Relaxed structures: Pnma LaBO3(101) on Cmcm MgTi2O5(110)

1 cell of LaBO3(101) on 1 of MgTi2O5(110), with [010] along [1-10]; the film is strained by +1.8% and −1.1% in the plane and +0.0% along its normal. The learned potential PET-MAD placed the film on the substrate, for up to three pairs of terminations. DFT then relaxed up to 6 Å on each side of the interface, with the rest of the substrate held and the rest of the film rigid, and the same atoms of each slab alone.

The interface (16 B, 16 La, 12 Mg, 108 O and 24 Ti atoms), relaxed in r2SCAN+rVV10:
176
Lattice="5.1989 0 0 0 9.9689 0 0 0 53.76" pbc="T T F"
O 4.044 5.537 7.36
O 4.047 9.415 7.359
O 4.894 2.494 7.578
Mg 4.967 7.478 7.759
Ti 0.211 0.69 8.036
Ti 0.207 4.295 8.036
O 1.189 6.104 8.013
O 1.191 8.848 8.016
O 1.949 1.106 8.556
O 1.949 3.879 8.557
Ti 2.766 5.635 8.741
Ti 2.769 9.317 8.742
Mg 3.236 2.493 9.093
O 3.503 7.477 9.137
O 4.423 0.698 9.545
O 4.423 4.286 9.546
O 2.526 5.578 10.77
O 2.528 9.375 10.771
O 3.365 2.493 11.136
Mg 3.559 7.476 11.164
Ti 4.138 0.663 11.472
Ti 4.139 4.322 11.473
O 4.936 6.112 11.71
O 4.938 8.839 11.712
O 0.565 1.126 12.105
O 0.565 3.857 12.108
Ti 1.365 5.651 12.341
Ti 1.365 9.302 12.341
Mg 1.938 2.492 12.562
O 2.133 7.477 12.637
O 3 0.623 12.97
O 3 4.362 12.97
O 1.176 5.607 14.268
O 1.176 9.346 14.268
O 2.043 2.492 14.601
Mg 2.237 7.477 14.676
Ti 2.811 0.666 14.896
Ti 2.811 4.318 14.896
O 3.592 6.117 15.197
O 3.592 8.836 15.197
O 4.443 1.132 15.524
O 4.443 3.852 15.524
Ti 0.025 5.651 15.824
Ti 0.025 9.302 15.824
Mg 0.599 2.492 16.045
O 0.794 7.477 16.12
O 1.66 0.623 16.453
O 1.66 4.362 16.453
O 5.036 5.607 17.751
O 5.036 9.346 17.751
O 0.704 2.492 18.084
Mg 0.898 7.477 18.159
Ti 1.472 0.666 18.379
Ti 1.472 4.318 18.379
O 2.253 6.117 18.68
O 2.253 8.836 18.68
O 3.104 1.132 19.007
O 3.104 3.852 19.007
Ti 3.885 5.651 19.307
Ti 3.885 9.302 19.307
Mg 4.459 2.492 19.528
O 4.653 7.477 19.603
O 0.321 0.623 19.936
O 0.321 4.362 19.936
O 3.697 5.607 21.234
O 3.697 9.346 21.234
O 4.563 2.492 21.567
Mg 4.758 7.477 21.642
Ti 0.119 0.703 21.868
Ti 0.119 4.337 21.902
O 0.91 8.841 22.078
O 0.928 6.117 22.202
O 1.77 1.143 22.429
O 1.747 3.862 22.538
Ti 2.524 9.3 22.675
Ti 2.567 5.638 22.826
Mg 3.121 2.504 23.028
O 3.305 7.469 23.096
O 4.19 0.619 23.427
O 4.173 4.367 23.458
O 2.232 9.411 24.537
O 2.379 5.625 24.825
O 3.161 2.505 25.064
Mg 3.438 7.43 25.133
Ti 3.898 0.683 25.371
Ti 3.922 4.31 25.504
O 4.816 6.09 25.694
O 4.636 8.869 25.719
O 0.287 1.175 26.033
Ti 1.219 9.342 26.002
O 0.365 3.866 26.21
Ti 1.22 5.607 26.387
Mg 1.734 2.433 26.528
O 1.932 7.726 26.529
O 2.626 0.51 26.801
O 2.789 4.237 27.007
O 1.157 5.985 28.247
O 4.101 6.638 28.596
B 0.227 6.908 28.747
La 3.029 8.793 28.761
O 4.182 0.787 29.422
O 1.815 0.936 29.369
O 0.643 8.047 29.374
La 2.991 4.767 29.56
B 3.027 1.467 29.713
O 0.427 4.086 30.15
O 3.087 2.616 30.469
B 0.426 5.123 31.037
La 0.418 1.846 31.122
O 3.086 8.392 31.136
O 1.617 5.715 31.417
O 4.446 5.695 31.455
B 3.064 9.542 31.883
La 0.455 7.97 31.95
O 1.865 0.114 32.29
O 4.242 0.118 32.338
O 1.631 3.085 33.125
O 4.445 3.086 33.145
La 3.043 5.215 33.459
B 0.442 3.627 33.559
O 1.857 7.492 33.955
O 4.24 7.49 33.957
La 3.048 1.377 34.255
O 0.446 4.776 34.297
B 3.048 8.068 34.349
O 0.448 0.773 34.92
O 3.049 9.11 35.231
B 0.449 1.814 35.802
O 3.045 5.108 35.852
La 0.448 8.502 35.897
O 1.641 2.389 36.197
O 4.456 2.39 36.195
B 3.047 6.246 36.602
La 0.448 4.652 36.707
O 1.856 6.792 37.036
O 4.24 6.789 37.037
O 4.456 9.748 37.858
O 1.641 9.752 37.86
La 3.047 1.917 38.188
B 0.448 0.327 38.292
O 1.857 4.183 38.699
O 4.24 4.181 38.701
O 0.446 1.466 39.041
La 3.048 8.036 38.998
B 3.048 4.758 39.093
O 0.448 7.433 39.664
O 3.049 5.8 39.975
B 0.449 8.473 40.546
O 3.045 1.798 40.596
La 0.448 5.192 40.641
O 1.641 9.048 40.94
O 4.456 9.049 40.939
B 3.047 2.936 41.346
La 0.45 1.373 41.434
O 1.857 3.477 41.787
O 4.239 3.474 41.788
O 1.639 6.407 42.595
O 4.461 6.403 42.598
La 3.049 8.548 42.898
B 0.45 6.956 42.998
O 1.864 0.862 43.442
O 4.236 0.857 43.447
O 0.449 8.159 43.68
B 3.05 1.433 43.863
La 3.049 4.745 43.922
O 0.448 3.981 44.66
O 3.051 2.447 44.771
La 0.449 1.702 45.302
B 0.449 5.183 45.34
O 3.048 8.38 45.305
O 1.629 5.832 45.594
O 4.472 5.834 45.596
La 0.45 7.967 45.955
B 3.047 9.545 46.075
O 1.819 0.08 46.419
O 4.274 0.08 46.423

The strained slab of Pnma LaBO3(101) alone (16 B, 16 La and 48 O atoms), relaxed in r2SCAN+rVV10:
80
Lattice="5.1989 0 0 0 9.9689 0 0 0 32" pbc="T T F"
O 1.7 6.473 7.024
O 4.445 6.479 7.027
B 0.475 6.981 7.368
La 3.071 8.568 7.478
O 1.896 0.732 7.828
O 4.248 0.725 7.831
B 3.073 1.373 8.098
La 3.074 4.855 8.148
O 0.479 8.156 8.12
O 0.476 4.112 8.68
O 3.075 2.575 8.777
La 0.474 1.808 9.519
B 0.475 5.127 9.59
O 3.076 8.353 9.766
O 1.661 5.697 10.009
O 4.487 5.695 10.009
B 3.075 9.56 10.443
La 0.475 7.97 10.546
O 1.884 0.145 10.831
O 4.264 0.145 10.835
O 1.668 3.079 11.655
O 4.479 3.079 11.654
La 3.074 5.187 12.024
B 0.474 3.616 12.083
O 1.883 7.476 12.509
O 4.266 7.475 12.511
La 3.075 1.361 12.808
O 0.472 4.761 12.851
B 3.075 8.052 12.903
O 0.474 0.758 13.474
O 3.075 9.094 13.785
B 0.476 1.798 14.356
O 3.071 5.092 14.406
La 0.475 8.486 14.45
O 4.483 2.374 14.749
O 1.668 2.373 14.75
B 3.074 6.23 15.156
La 0.474 4.637 15.261
O 1.883 6.777 15.59
O 4.266 6.774 15.59
O 1.667 9.736 16.414
O 4.482 9.732 16.412
La 3.074 1.901 16.742
B 0.474 0.311 16.846
O 1.883 4.167 17.253
O 4.266 4.165 17.255
O 0.472 1.451 17.595
B 3.075 4.742 17.647
La 3.075 8.021 17.552
O 0.474 7.417 18.217
O 3.075 5.784 18.529
O 3.071 1.782 19.15
B 0.476 8.458 19.1
La 0.475 5.176 19.194
O 1.668 9.032 19.494
O 4.483 9.033 19.493
B 3.074 2.92 19.9
La 0.477 1.358 19.987
O 1.883 3.461 20.341
O 4.265 3.458 20.341
O 1.665 6.392 21.149
O 4.488 6.387 21.151
La 3.076 8.532 21.451
B 0.477 6.94 21.552
O 1.891 0.846 21.995
O 4.262 0.842 22
O 0.475 8.143 22.233
B 3.076 1.417 22.417
La 3.075 4.729 22.475
O 0.475 3.965 23.214
O 3.077 2.432 23.325
La 0.475 1.687 23.856
B 0.476 5.167 23.894
O 3.075 8.364 23.859
O 1.655 5.816 24.148
O 4.498 5.818 24.15
La 0.477 7.951 24.509
B 3.074 9.529 24.629
O 1.846 0.064 24.972
O 4.301 0.064 24.977
